Relaxed structures from a DFT study of these cases:
- tricarbonyl(trimethylenemethane)ruthenium adsorbed on a full inhibitor layer of acetylacetone (enol) (bound by Hacac + OH* → C5H7O2* + H2O; 2.8 per nm²) on Cu2O(100) with 5.6 bridging OH per nm² (a model of copper's native oxide)
- the reaction [C5H7O2]* + Ru(tmm)(CO)3 → [C5H7O2]Ru(tmm)(CO)2* + CO (Ru(tmm)(CO)3 = tricarbonyl(trimethylenemethane)ruthenium) at a full inhibitor layer of acetylacetone (enol) (bound by Hacac + OH* → C5H7O2* + H2O; 2.8 per nm²) on Cu2O(100) with 5.6 bridging OH per nm² (a model of copper's native oxide)
- the reaction O-H* + Ru(tmm)(CO)3 → O-Ru(CO)3(tmm·H)* (Ru(tmm)(CO)3 = tricarbonyl(trimethylenemethane)ruthenium) at a full inhibitor layer of acetylacetone (enol) (bound by Hacac + OH* → C5H7O2* + H2O; 2.8 per nm²) on Cu2O(100) with 5.6 bridging OH per nm² (a model of copper's native oxide)
- the reaction Ru(tmm)(CO)3 → Ru(tmm)(CO)2* + CO (Ru(tmm)(CO)3 = tricarbonyl(trimethylenemethane)ruthenium) at a full inhibitor layer of acetylacetone (enol) (bound by Hacac + OH* → C5H7O2* + H2O; 2.8 per nm²) on Cu2O(100) with 5.6 bridging OH per nm² (a model of copper's native oxide)
- tricarbonyl(trimethylenemethane)ruthenium adsorbed on a full inhibitor layer of acetylacetone (enol) (bound by Hacac + OH* → C5H7O2* + H2O; 2.8 per nm²), less one molecule per cell, on Cu2O(100) with 5.6 bridging OH per nm² (a model of copper's native oxide)
- the reaction O-H* + Ru(tmm)(CO)3 → O-Ru(CO)3(tmm·H)* (Ru(tmm)(CO)3 = tricarbonyl(trimethylenemethane)ruthenium) at a full inhibitor layer of acetylacetone (enol) (bound by Hacac + OH* → C5H7O2* + H2O; 2.8 per nm²), less one molecule per cell, on Cu2O(100) with 5.6 bridging OH per nm² (a model of copper's native oxide)
- the reaction Ru(tmm)(CO)3 → Ru(tmm)(CO)2* + CO (Ru(tmm)(CO)3 = tricarbonyl(trimethylenemethane)ruthenium) at a full inhibitor layer of acetylacetone (enol) (bound by Hacac + OH* → C5H7O2* + H2O; 2.8 per nm²), less one molecule per cell, on Cu2O(100) with 5.6 bridging OH per nm² (a model of copper's native oxide)
- the reaction [C5H7O2]* + Ru(tmm)(CO)3 → [C5H7O2]Ru(tmm)(CO)2* + CO (Ru(tmm)(CO)3 = tricarbonyl(trimethylenemethane)ruthenium) at a full inhibitor layer of acetylacetone (enol) (bound by Hacac + OH* → C5H7O2* + H2O; 2.8 per nm²), less one molecule per cell, on Cu2O(100) with 5.6 bridging OH per nm² (a model of copper's native oxide)

They can include metastable forms and reference structures, such as a clean host or a free molecule. Learned potentials proposed many of the starting structures, and made any amorphous part.

A slab (C20Cu64H40O44), relaxed in r2SCAN+rVV10 with the first 56 atoms held:
168
Lattice="11.9648 0 0 0 11.9648 0 0 0 27.5" pbc="T T F"
H 2.984 0.804 6.008
H 8.967 0.816 6.012
H 5.975 3.802 6.002
H 11.955 3.81 6.005
H 2.991 6.791 6.003
H 8.97 6.787 6
H 5.982 9.79 6.003
H 11.963 9.783 6.015
O 5.976 2.989 6.521
O 11.957 2.994 6.521
O 2.989 5.976 6.522
O 8.971 5.975 6.521
O 5.98 8.975 6.521
O 11.962 8.967 6.53
O 2.984 11.954 6.526
O 8.966 11.963 6.525
Cu 1.565 0.014 7.71
Cu 4.402 0.014 7.711
Cu 7.549 0.019 7.711
Cu 10.384 0.017 7.71
Cu 1.411 3.013 7.706
Cu 4.558 3.011 7.706
Cu 7.394 3.013 7.707
Cu 10.54 3.014 7.707
Cu 1.57 6.001 7.706
Cu 4.406 5.999 7.708
Cu 7.552 5.999 7.706
Cu 10.388 6.001 7.708
Cu 1.416 8.988 7.714
Cu 4.563 8.997 7.706
Cu 7.397 8.995 7.708
Cu 10.542 8.988 7.713
O 5.975 0.001 8.656
O 2.984 2.989 8.651
O 8.967 2.991 8.653
O 5.98 5.982 8.652
O 11.962 5.983 8.652
O 2.992 8.972 8.655
O 8.968 8.971 8.656
O 11.957 11.963 8.655
Cu 2.983 1.487 9.713
Cu 5.978 1.505 9.71
Cu 8.969 1.488 9.714
Cu 11.959 1.503 9.708
Cu 2.985 4.491 9.708
Cu 5.98 4.481 9.716
Cu 8.97 4.493 9.71
Cu 11.96 4.482 9.714
Cu 2.989 7.469 9.715
Cu 5.978 7.486 9.708
Cu 8.969 7.469 9.718
Cu 11.961 7.485 9.71
Cu 2.986 10.476 9.71
Cu 5.977 10.463 9.717
Cu 8.969 10.476 9.71
Cu 11.958 10.46 9.715
O 6.032 2.989 10.785
O 11.901 2.989 10.787
O 2.944 5.977 10.789
O 9.017 5.978 10.79
O 0.057 8.97 10.789
O 5.943 8.97 10.789
O 3.04 11.963 10.792
O 8.896 11.962 10.794
Cu 4.512 2.969 11.809
Cu 7.503 5.963 11.832
Cu 10.507 8.953 11.829
Cu 1.51 11.943 11.812
Cu 10.384 0.004 11.865
Cu 1.42 2.998 11.857
Cu 7.508 2.967 11.884
Cu 10.467 2.982 11.935
Cu 1.506 5.983 11.933
Cu 4.429 5.989 11.862
Cu 10.508 5.964 11.877
Cu 1.545 8.96 11.879
Cu 4.51 8.97 11.936
Cu 7.42 8.964 11.871
Cu 4.507 11.924 11.91
Cu 7.467 11.946 11.952
O 2.981 2.99 12.818
O 5.973 5.995 12.847
O 8.972 8.973 12.842
O 11.942 11.955 12.829
O 8.97 2.943 12.987
O 0.01 5.95 12.984
O 3.017 8.969 12.986
O 5.976 11.872 13.025
Cu 2.919 1.444 13.794
Cu 0.049 1.541 13.809
Cu 5.906 1.567 13.828
Cu 5.944 4.418 13.786
Cu 3.046 4.544 13.791
Cu 9.016 7.419 13.809
Cu 6.009 7.576 13.796
Cu 0.035 10.404 13.809
Cu 8.983 4.563 13.863
Cu 0.028 7.567 13.871
Cu 6.063 10.261 13.942
Cu 9.094 10.492 13.854
Cu 2.908 10.581 13.87
Cu 9.018 1.412 14.048
Cu 11.944 4.414 14.045
Cu 2.968 7.438 14.051
O 2.777 0.072 15.017
O 5.922 3.017 14.981
O 9.05 6.022 14.998
O 0.074 9.021 15.02
O 0.075 2.861 15.138
O 3.046 5.869 15.11
O 9.16 11.834 15.146
O 6.051 8.846 15.196
H 6.807 2.991 15.401
H 9.944 6.008 15.397
H 0.961 9.006 15.431
H 3.543 0.099 15.604
O 8.456 2.509 15.864
O 11.583 5.552 15.891
O 2.657 8.565 15.917
H 6.568 11.753 15.943
H 5.568 6.46 16.049
H 4.965 11.027 15.96
H 7.314 6.65 16.173
H 11.739 0.587 16.334
H 2.621 3.609 16.328
C 0.08 2.691 16.432
C 3.081 5.68 16.403
C 9.225 11.689 16.45
H 4.331 3.966 16.467
C 6.197 8.451 16.455
H 10.495 9.978 16.455
H 1.425 1.068 16.627
C 6.36 6.972 16.607
H 8.778 9.622 16.563
C 5.701 11.546 16.582
C 3.339 4.272 16.821
H 5.323 0.538 16.947
C 0.388 1.305 16.886
C 9.555 10.312 16.911
C 8.602 2.072 17.035
C 11.578 5.069 17.052
C 2.717 8.066 17.071
C 9.005 0.749 17.346
C 11.83 3.706 17.347
C 2.931 6.688 17.335
H 6.312 6.661 17.649
C 6.241 9.249 17.568
C 6.103 10.675 17.747
H 8.409 4.031 17.852
H 3.269 4.141 17.899
H 0.229 1.176 17.955
H 9.609 10.25 17.996
H 10.208 6.321 18.081
H 11.863 6.91 18.077
H 1.629 9.586 18.085
C 8.267 2.999 18.171
C 11.253 6.01 18.18
C 2.543 9.006 18.232
H 3.377 9.713 18.236
H 9.07 0.488 18.394
H 7.213 2.859 18.431
H 11.848 3.418 18.39
H 2.988 6.389 18.373
H 6.423 8.726 18.5
O 6.283 11.189 18.849
H 8.854 2.787 19.065
H 11.398 5.568 19.165
H 2.509 8.5 19.195

A slab (C27Cu64H46O47Ru), relaxed in r2SCAN+rVV10 with the first 56 atoms held:
185
Lattice="11.9648 0 0 0 11.9648 0 0 0 32.5" pbc="T T F"
H 2.984 0.804 6.008
H 8.967 0.816 6.012
H 5.975 3.802 6.002
H 11.955 3.81 6.005
H 2.991 6.791 6.003
H 8.97 6.787 6
H 5.982 9.79 6.003
H 11.963 9.783 6.015
O 5.976 2.989 6.521
O 11.957 2.994 6.521
O 2.989 5.976 6.522
O 8.971 5.975 6.521
O 5.98 8.975 6.521
O 11.962 8.967 6.53
O 2.984 11.954 6.526
O 8.966 11.963 6.525
Cu 1.565 0.014 7.71
Cu 4.402 0.014 7.711
Cu 7.549 0.019 7.711
Cu 10.384 0.017 7.71
Cu 1.411 3.013 7.706
Cu 4.558 3.011 7.706
Cu 7.394 3.013 7.707
Cu 10.54 3.014 7.707
Cu 1.57 6.001 7.707
Cu 4.406 5.999 7.708
Cu 7.552 5.999 7.706
Cu 10.388 6.001 7.708
Cu 1.416 8.988 7.714
Cu 4.563 8.997 7.707
Cu 7.397 8.995 7.708
Cu 10.542 8.988 7.713
O 5.975 0.001 8.656
O 2.984 2.989 8.651
O 8.967 2.991 8.653
O 5.98 5.982 8.652
O 11.962 5.983 8.652
O 2.992 8.972 8.655
O 8.968 8.971 8.656
O 11.957 11.963 8.655
Cu 2.983 1.487 9.713
Cu 5.978 1.505 9.71
Cu 8.969 1.488 9.714
Cu 11.959 1.503 9.708
Cu 2.985 4.491 9.708
Cu 5.98 4.481 9.716
Cu 8.97 4.493 9.71
Cu 11.96 4.482 9.714
Cu 2.989 7.469 9.715
Cu 5.978 7.486 9.708
Cu 8.969 7.469 9.718
Cu 11.961 7.485 9.71
Cu 2.986 10.476 9.71
Cu 5.977 10.463 9.717
Cu 8.969 10.476 9.71
Cu 11.958 10.46 9.715
O 6.012 2.99 10.788
O 11.921 2.99 10.793
O 2.933 5.976 10.788
O 9.018 5.979 10.788
O 0.057 8.97 10.79
O 5.947 8.97 10.784
O 3.019 11.962 10.791
O 8.919 11.962 10.795
Cu 4.498 2.962 11.829
Cu 7.499 5.941 11.818
Cu 10.509 8.956 11.834
Cu 1.502 11.95 11.826
Cu 7.474 0.002 11.929
Cu 10.401 0.016 11.876
Cu 1.429 2.986 11.887
Cu 7.496 2.957 11.88
Cu 10.474 2.98 11.928
Cu 1.503 5.977 11.941
Cu 4.417 5.964 11.859
Cu 10.505 5.965 11.878
Cu 1.545 8.954 11.882
Cu 4.508 8.96 11.921
Cu 7.43 8.977 11.859
Cu 4.492 11.947 11.896
O 5.967 5.956 12.83
O 8.971 8.985 12.845
O 11.949 0.014 12.858
O 2.981 2.959 12.867
O 8.97 2.928 12.972
O 0.004 5.954 12.986
O 3.023 8.942 12.982
O 5.974 11.922 12.986
Cu 6.023 7.565 13.725
Cu 5.897 1.606 13.812
Cu 5.94 4.4 13.8
Cu 3.038 4.519 13.831
Cu 8.953 4.549 13.849
Cu 8.981 7.42 13.798
Cu 6.005 10.26 13.818
Cu 0.034 10.413 13.816
Cu 2.914 1.423 13.863
Cu 0.007 1.561 13.85
Cu 0.022 7.566 13.879
Cu 2.895 10.543 13.883
Cu 9.158 10.496 13.861
Cu 9.069 1.409 14.05
Cu 11.908 4.437 14.066
Cu 2.957 7.415 14.056
O 2.668 0.018 15.026
O 5.919 3.018 15.016
O 8.972 6.014 14.978
O 0.076 9.022 15.019
O 3.039 5.858 15.136
O 6.056 8.861 15.102
O 0.003 2.896 15.165
O 9.229 11.834 15.158
H 6.813 2.989 15.418
H 9.852 6.003 15.408
H 0.965 9.007 15.426
H 6.803 11.598 15.727
H 3.247 0.005 15.797
H 5.075 11.289 15.754
O 8.459 2.488 15.856
O 11.499 5.595 15.891
O 2.652 8.565 15.91
H 5.526 6.496 15.999
H 7.261 6.7 16.199
H 11.689 0.649 16.42
H 2.623 3.612 16.401
C 3.069 5.687 16.434
C 6.141 8.502 16.362
C 5.914 11.634 16.367
C 0.047 2.751 16.464
H 4.334 3.983 16.52
H 10.562 9.994 16.49
C 9.275 11.69 16.464
H 1.386 1.124 16.624
C 6.285 7.031 16.579
H 8.854 9.616 16.585
H 5.758 0.704 16.669
C 0.366 1.373 16.929
C 3.342 4.289 16.875
C 9.616 10.321 16.937
C 8.611 2.066 17.032
C 11.562 5.141 17.063
C 2.677 8.077 17.071
C 9.028 0.749 17.355
C 11.832 3.781 17.368
C 2.9 6.705 17.353
C 6.154 9.34 17.456
H 6.191 6.76 17.629
C 6.098 10.751 17.559
H 8.312 4.031 17.806
H 0.259 1.263 18.007
H 3.28 4.18 17.956
H 11.78 7.051 17.974
H 1.692 9.741 17.96
H 9.665 10.263 18.022
C 8.267 3.001 18.158
C 11.294 6.099 18.19
H 10.218 6.297 18.24
C 2.47 9.021 18.222
C 3.511 0.753 18.253
H 9.094 0.494 18.405
H 11.905 3.512 18.413
H 2.943 6.42 18.395
H 6.255 8.837 18.408
H 3.397 9.582 18.377
H 7.244 2.791 18.491
O 6.201 11.331 18.673
H 8.922 2.864 19.019
O 3.416 1.459 19.126
H 11.616 5.722 19.159
H 2.224 8.514 19.154
O 8.887 8.56 20.067
C 8.024 9.315 20.219
H 7.791 1.17 20.468
Ru 6.658 10.529 20.636
C 5.32 9.225 20.803
H 5.395 1.096 20.99
O 4.522 8.411 20.997
C 7.951 0.338 21.144
H 8.979 0.103 21.393
C 5.586 0.265 21.659
C 6.924 0.021 22.082
H 4.769 11.929 22.303
C 7.113 10.723 22.752
H 8.119 10.431 23.026
H 6.332 10.371 23.415

A slab (C26Cu64H46O46Ru), relaxed in r2SCAN+rVV10 with the first 56 atoms held:
183
Lattice="11.9648 0 0 0 11.9648 0 0 0 32.5" pbc="T T F"
H 2.984 0.804 6.008
H 8.967 0.816 6.012
H 5.975 3.802 6.002
H 11.955 3.81 6.005
H 2.991 6.791 6.003
H 8.97 6.787 6
H 5.982 9.79 6.003
H 11.963 9.783 6.015
O 5.976 2.989 6.521
O 11.957 2.994 6.521
O 2.989 5.976 6.522
O 8.971 5.975 6.521
O 5.98 8.975 6.521
O 11.962 8.967 6.53
O 2.984 11.954 6.526
O 8.966 11.963 6.525
Cu 1.565 0.014 7.71
Cu 4.402 0.014 7.711
Cu 7.549 0.019 7.711
Cu 10.384 0.017 7.71
Cu 1.411 3.013 7.706
Cu 4.558 3.011 7.706
Cu 7.394 3.013 7.707
Cu 10.54 3.014 7.707
Cu 1.57 6.001 7.707
Cu 4.406 5.999 7.708
Cu 7.552 5.999 7.706
Cu 10.388 6.001 7.708
Cu 1.416 8.988 7.714
Cu 4.563 8.997 7.707
Cu 7.397 8.995 7.708
Cu 10.542 8.988 7.713
O 5.975 0.001 8.656
O 2.984 2.989 8.651
O 8.967 2.991 8.653
O 5.98 5.982 8.652
O 11.962 5.983 8.652
O 2.992 8.972 8.655
O 8.968 8.971 8.656
O 11.957 11.963 8.655
Cu 2.983 1.487 9.713
Cu 5.978 1.505 9.71
Cu 8.969 1.488 9.714
Cu 11.959 1.503 9.708
Cu 2.985 4.491 9.708
Cu 5.98 4.481 9.716
Cu 8.97 4.493 9.71
Cu 11.96 4.482 9.714
Cu 2.989 7.469 9.715
Cu 5.978 7.486 9.708
Cu 8.969 7.469 9.718
Cu 11.961 7.485 9.71
Cu 2.986 10.476 9.71
Cu 5.977 10.463 9.717
Cu 8.969 10.476 9.71
Cu 11.958 10.46 9.715
O 6.023 2.99 10.785
O 11.901 2.989 10.789
O 2.944 5.977 10.791
O 9.011 5.979 10.791
O 0.066 8.97 10.788
O 5.95 8.97 10.787
O 3.03 11.963 10.792
O 8.904 11.962 10.794
Cu 4.503 2.969 11.811
Cu 7.498 5.958 11.833
Cu 10.518 8.946 11.828
Cu 1.503 11.951 11.817
Cu 10.389 0.015 11.869
Cu 1.415 2.999 11.87
Cu 7.498 2.973 11.885
Cu 10.465 2.984 11.937
Cu 1.503 5.964 11.932
Cu 4.425 5.989 11.868
Cu 10.501 5.954 11.879
Cu 1.558 8.957 11.874
Cu 4.518 8.967 11.932
Cu 7.43 8.966 11.865
Cu 4.5 11.934 11.906
Cu 7.468 11.959 11.941
O 11.94 0.007 12.842
O 2.977 2.989 12.83
O 8.981 8.963 12.836
O 5.969 5.996 12.853
O 8.964 2.953 12.985
O 0.006 5.921 12.982
O 3.028 8.961 12.984
O 5.976 11.897 13.012
Cu 2.913 1.442 13.806
Cu 0.052 1.543 13.846
Cu 5.887 1.59 13.818
Cu 5.926 4.423 13.798
Cu 3.054 4.539 13.807
Cu 8.995 7.414 13.81
Cu 6.003 7.588 13.784
Cu 0.059 10.405 13.793
Cu 8.954 4.567 13.87
Cu 0.056 7.539 13.861
Cu 6.086 10.263 13.888
Cu 9.099 10.476 13.853
Cu 2.908 10.577 13.861
Cu 9.008 1.422 14.041
Cu 11.943 4.404 14.072
Cu 2.991 7.433 14.057
O 2.751 0.059 15.014
O 5.882 3.024 14.993
O 8.999 6.024 15.006
O 0.132 9.006 14.984
O 3.064 5.867 15.124
O 9.153 11.833 15.123
O 0.084 2.86 15.175
O 6.061 8.869 15.18
H 6.762 2.991 15.426
H 9.889 6.009 15.417
H 1.023 8.996 15.388
H 3.49 0.079 15.632
O 8.394 2.494 15.867
O 11.524 5.547 15.886
O 2.703 8.569 15.914
H 5.038 11.073 15.901
H 6.604 11.884 15.9
H 5.545 6.511 16.086
H 7.295 6.674 16.203
H 2.595 3.613 16.342
H 11.893 0.586 16.363
C 3.066 5.68 16.418
C 6.218 8.498 16.433
H 10.652 10.045 16.364
C 9.32 11.71 16.423
C 0.088 2.71 16.475
H 4.306 3.961 16.504
C 5.752 11.606 16.534
C 6.346 7.023 16.63
H 8.968 9.628 16.625
H 1.513 1.179 16.783
C 3.31 4.273 16.845
H 5.33 0.567 16.93
C 9.741 10.36 16.886
C 0.445 1.344 16.956
C 8.609 2.065 17.03
C 11.527 5.087 17.058
C 2.702 8.068 17.07
C 9.113 0.77 17.318
C 2.895 6.691 17.345
C 11.81 3.732 17.372
C 6.316 9.325 17.532
H 6.297 6.747 17.682
C 6.215 10.733 17.66
H 8.102 3.969 17.856
H 3.224 4.146 17.922
H 0.216 1.208 18.011
H 11.678 6.988 18.004
H 1.553 9.57 18.043
H 9.89 10.332 17.963
H 10.099 6.238 18.129
C 8.261 2.946 18.196
C 11.174 6.034 18.169
C 2.476 9.011 18.221
H 3.293 9.737 18.241
H 9.269 0.529 18.36
H 11.833 3.461 18.419
H 2.912 6.393 18.384
H 6.519 8.82 18.469
H 7.343 2.57 18.661
O 6.482 11.325 18.735
H 9.035 2.914 18.965
H 11.411 5.647 19.158
H 2.419 8.509 19.185
O 9.214 8.382 19.857
C 8.471 9.244 20.072
H 4.659 9.45 20.479
Ru 7.275 10.577 20.617
C 8.57 11.92 20.811
O 9.378 0.759 21.006
C 5.526 9.251 21.1
H 4.777 11.823 21.17
H 5.768 8.209 21.268
C 5.63 11.573 21.792
C 5.882 10.206 22.101
H 5.969 0.372 22.48
C 7.173 9.968 22.699
H 7.473 8.944 22.884
H 7.554 10.697 23.405

A slab (C22Cu64H40O46Ru), relaxed in r2SCAN+rVV10 with the first 56 atoms held:
173
Lattice="11.9648 0 0 0 11.9648 0 0 0 30" pbc="T T F"
H 2.984 0.804 6.008
H 8.967 0.816 6.012
H 5.975 3.802 6.002
H 11.955 3.81 6.005
H 2.991 6.791 6.003
H 8.97 6.787 6
H 5.982 9.79 6.003
H 11.963 9.783 6.015
O 5.976 2.989 6.521
O 11.957 2.994 6.521
O 2.989 5.976 6.522
O 8.971 5.975 6.521
O 5.98 8.975 6.521
O 11.962 8.967 6.53
O 2.984 11.954 6.526
O 8.966 11.963 6.525
Cu 1.565 0.014 7.71
Cu 4.402 0.014 7.711
Cu 7.549 0.019 7.712
Cu 10.384 0.017 7.71
Cu 1.411 3.013 7.706
Cu 4.558 3.011 7.706
Cu 7.394 3.013 7.707
Cu 10.54 3.014 7.707
Cu 1.57 6.001 7.707
Cu 4.406 5.999 7.709
Cu 7.552 5.999 7.706
Cu 10.388 6.001 7.708
Cu 1.416 8.988 7.714
Cu 4.563 8.997 7.707
Cu 7.397 8.995 7.708
Cu 10.542 8.988 7.713
O 5.975 0.001 8.656
O 2.984 2.989 8.651
O 8.967 2.991 8.653
O 5.98 5.982 8.652
O 11.962 5.983 8.652
O 2.992 8.972 8.655
O 8.968 8.971 8.656
O 11.957 11.963 8.655
Cu 2.983 1.487 9.713
Cu 5.978 1.505 9.71
Cu 8.969 1.488 9.714
Cu 11.959 1.503 9.708
Cu 2.985 4.491 9.708
Cu 5.98 4.481 9.716
Cu 8.97 4.493 9.71
Cu 11.96 4.482 9.714
Cu 2.989 7.469 9.715
Cu 5.978 7.486 9.708
Cu 8.969 7.469 9.718
Cu 11.961 7.485 9.71
Cu 2.986 10.476 9.71
Cu 5.977 10.463 9.717
Cu 8.969 10.476 9.71
Cu 11.958 10.46 9.715
O 8.942 -0.001 10.791
O -0.001 2.99 10.788
O 5.966 2.991 10.79
O 2.925 5.975 10.789
O 9.011 5.98 10.794
O 0.023 8.969 10.789
O 5.965 8.97 10.789
O 3.058 11.962 10.788
Cu 7.482 2.998 11.831
Cu 7.49 5.969 11.831
Cu 7.474 8.974 11.834
Cu 1.554 11.928 11.836
Cu 7.516 0.011 11.944
Cu 10.426 0.013 11.866
Cu 1.453 2.949 11.899
Cu 4.467 2.943 11.854
Cu 10.5 3.007 11.893
Cu 1.5 5.968 11.949
Cu 4.399 5.991 11.878
Cu 10.497 5.956 11.889
Cu 1.512 8.962 11.872
Cu 4.483 8.957 11.878
Cu 10.492 8.965 11.855
Cu 4.541 11.93 11.883
O 5.952 5.979 12.847
O 0.018 11.942 12.836
O 2.969 2.885 12.924
O 8.974 3.004 12.893
O 2.998 8.946 12.948
O 8.976 9.015 12.895
O 0.002 5.937 12.999
O 6.015 11.935 12.997
Cu 0.039 1.525 13.812
Cu 5.981 4.423 13.815
Cu 3.107 4.489 13.808
Cu 8.952 4.596 13.832
Cu 9.008 7.436 13.834
Cu 6.059 7.516 13.833
Cu 11.954 10.392 13.811
Cu 3.171 1.334 13.885
Cu 5.988 1.58 13.88
Cu 11.907 7.56 13.872
Cu 6.092 10.336 13.894
Cu 3.147 10.511 13.906
Cu 9.097 10.561 13.88
Cu 9.058 1.472 13.95
Cu 3.017 7.404 14
Cu 11.947 4.408 14.057
O 6.031 3.031 15.02
O 8.963 6.027 15.01
O 11.947 9.013 15.024
O 0.085 2.843 15.131
O 3.144 5.853 15.091
O 6.207 8.894 15.054
O 3.276 11.916 15.111
O 9.165 11.953 15.134
H 6.936 3.037 15.395
H 7.115 8.868 15.387
H 0.883 8.982 15.412
H 9.825 5.983 15.468
H 4.152 11.886 15.518
O 8.621 2.699 15.734
O 2.509 8.509 15.834
O 11.497 5.487 15.969
H 0.094 0.56 16.367
H 1.758 1.097 16.382
C 0.324 2.675 16.405
H 2.923 3.596 16.379
C 3.216 5.699 16.385
H 10.515 10.094 16.367
C 9.392 11.915 16.421
H 4.6 4.086 16.477
H 8.329 7.725 16.709
C 0.766 1.307 16.801
C 3.594 4.33 16.837
H 6.121 6.674 16.81
C 8.908 2.354 16.908
H 8.84 9.936 16.88
C 2.593 8.042 16.999
C 9.727 10.571 16.962
C 11.798 5.03 17.098
C 9.312 1.044 17.263
C 0.221 3.686 17.341
C 2.973 6.711 17.296
O 5.453 10.6 17.32
H 9.014 4.366 17.578
C 8.412 7.604 17.783
H 0.795 1.184 17.882
H 3.546 4.226 17.921
C 6.282 6.494 17.867
C 5.927 9.728 17.89
C 8.75 3.391 17.986
H 11.793 6.983 17.956
H 1.227 9.356 17.956
H 10.014 10.613 18.012
C 2.235 8.969 18.13
H 2.906 9.831 18.106
H 9.383 7.829 18.207
H 9.545 0.862 18.304
H 7.692 3.438 18.268
C 11.694 5.95 18.288
H 3.054 6.444 18.342
H 0.464 3.419 18.361
H 5.577 5.835 18.358
C 7.601 6.604 18.399
H 10.704 5.826 18.74
H 9.336 3.172 18.878
Ru 6.703 8.381 19.025
H 0.474 5.724 19.051
H 2.279 8.495 19.109
C 7.698 6.539 19.824
C 7.736 9.642 20.014
C 5.199 8.268 20.191
H 8.656 6.729 20.292
H 7.027 5.881 20.364
O 8.4 10.378 20.59
O 4.31 8.144 20.904

A slab (C22Cu64H40O46Ru), relaxed in r2SCAN+rVV10 with the first 56 atoms held:
173
Lattice="11.9648 0 0 0 11.9648 0 0 0 30" pbc="T T F"
H 2.984 0.804 6.008
H 8.967 0.816 6.012
H 5.975 3.802 6.002
H 11.955 3.81 6.005
H 2.991 6.791 6.003
H 8.97 6.787 6
H 5.982 9.79 6.003
H 11.963 9.783 6.015
O 5.976 2.989 6.521
O 11.957 2.994 6.521
O 2.989 5.976 6.522
O 8.971 5.975 6.521
O 5.98 8.975 6.521
O 11.962 8.967 6.53
O 2.984 11.954 6.526
O 8.966 11.963 6.525
Cu 1.565 0.014 7.71
Cu 4.402 0.014 7.711
Cu 7.549 0.019 7.712
Cu 10.384 0.017 7.71
Cu 1.411 3.013 7.706
Cu 4.558 3.011 7.706
Cu 7.394 3.013 7.707
Cu 10.54 3.014 7.707
Cu 1.57 6.001 7.707
Cu 4.406 5.999 7.709
Cu 7.552 5.999 7.706
Cu 10.388 6.001 7.708
Cu 1.416 8.988 7.714
Cu 4.563 8.997 7.707
Cu 7.397 8.995 7.708
Cu 10.542 8.988 7.713
O 5.975 0.001 8.656
O 2.984 2.989 8.651
O 8.967 2.991 8.653
O 5.98 5.982 8.652
O 11.962 5.983 8.652
O 2.992 8.972 8.655
O 8.968 8.971 8.656
O 11.957 11.963 8.655
Cu 2.983 1.487 9.713
Cu 5.978 1.505 9.71
Cu 8.969 1.488 9.714
Cu 11.959 1.503 9.708
Cu 2.985 4.491 9.708
Cu 5.98 4.481 9.716
Cu 8.97 4.493 9.71
Cu 11.96 4.482 9.714
Cu 2.989 7.469 9.715
Cu 5.978 7.486 9.708
Cu 8.969 7.469 9.718
Cu 11.961 7.485 9.71
Cu 2.986 10.476 9.71
Cu 5.977 10.463 9.717
Cu 8.969 10.476 9.71
Cu 11.958 10.46 9.715
O 3.058 0 10.792
O 6.014 2.991 10.79
O 11.929 2.99 10.786
O 2.969 5.974 10.796
O 9.015 5.977 10.794
O 5.924 8.97 10.785
O 11.963 8.97 10.786
O 8.939 11.963 10.788
Cu 4.504 2.953 11.836
Cu 1.549 11.925 11.839
Cu 1.44 2.971 11.868
Cu 7.51 2.988 11.863
Cu 10.488 3.001 11.921
Cu 1.532 5.985 11.944
Cu 4.452 5.995 11.88
Cu 7.51 5.982 11.854
Cu 10.503 5.973 11.888
Cu 7.413 8.943 11.854
Cu 10.468 8.928 11.85
Cu 1.49 8.971 11.858
Cu 4.436 8.971 11.869
Cu 4.551 11.942 11.878
Cu 7.515 11.95 11.942
Cu 10.418 11.951 11.868
O 0.006 11.912 12.839
O 2.976 2.926 12.862
O 5.988 6.006 12.889
O 8.938 8.925 12.868
O 8.983 2.979 12.957
O 0.021 5.975 12.981
O 2.955 8.98 12.955
O 6.023 11.918 12.999
Cu 3.125 1.386 13.844
Cu 0.059 1.518 13.779
Cu 6.003 1.597 13.836
Cu 6.025 4.434 13.834
Cu 3.12 4.511 13.775
Cu 0.072 10.375 13.836
Cu 9.078 10.478 13.82
Cu 8.978 4.581 13.876
Cu 8.976 7.392 13.868
Cu 5.884 7.539 13.893
Cu 0.079 7.573 13.9
Cu 5.868 10.299 13.874
Cu 3.071 10.591 13.86
Cu 9.066 1.424 13.981
Cu 0.012 4.43 14.02
Cu 2.972 7.401 13.965
O 6.06 3.023 15.021
O 3.239 0.024 15.096
O 0.127 2.857 15.083
O 3.184 5.861 15.073
O 8.994 6.003 15.062
O 5.749 8.919 15.113
O 0.179 9.013 15.073
O 9.158 11.841 15.091
H 6.958 3 15.41
H 1.098 9.023 15.404
H 4.154 11.963 15.409
H 9.876 5.988 15.479
H 4.841 8.891 15.458
O 8.637 2.548 15.831
O 11.587 5.514 15.923
O 2.844 8.568 15.88
H 11.898 0.575 16.327
H 1.626 1.023 16.345
H 2.839 3.599 16.314
C 0.278 2.671 16.367
H 4.542 3.999 16.433
C 3.252 5.682 16.36
H 10.404 9.865 16.351
C 9.32 11.704 16.379
O 6.239 11.855 16.378
H 8.664 9.699 16.549
C 0.646 1.281 16.764
C 3.545 4.286 16.792
C 9.529 10.304 16.846
C 8.913 2.13 16.983
C 2.734 8.033 17.019
C 11.769 5.028 17.064
C 9.283 0.793 17.274
C 0.144 3.671 17.31
C 3.051 6.685 17.295
C 6.044 11.817 17.506
H 0.658 1.154 17.845
H 9.005 4.102 17.781
H 3.483 4.172 17.873
H 11.36 6.94 17.924
H 1.123 9.073 17.906
H 9.65 10.25 17.927
H 3.344 1.056 17.997
C 8.757 3.098 18.125
C 2.183 8.899 18.119
H 2.679 9.87 18.09
H 9.49 0.551 18.307
H 0.301 3.381 18.342
C 11.596 5.931 18.26
H 3.062 6.381 18.333
H 7.704 3.104 18.426
H 5.207 2.587 18.513
H 10.792 5.561 18.902
H 0.543 5.949 18.861
C 3.475 0.614 18.978
H 9.357 2.826 18.994
H 2.28 8.453 19.107
H 2.704 11.887 19.296
Ru 5.566 11.853 19.356
C 5.297 2.111 19.482
C 5.226 9.979 19.543
O 5.03 8.86 19.683
C 4.203 1.334 19.975
C 7.322 11.8 20.101
H 5.957 2.59 20.195
O 8.369 11.802 20.568
C 4.471 0.605 21.177
H 3.724 11.875 21.542
H 5.11 1.054 21.927
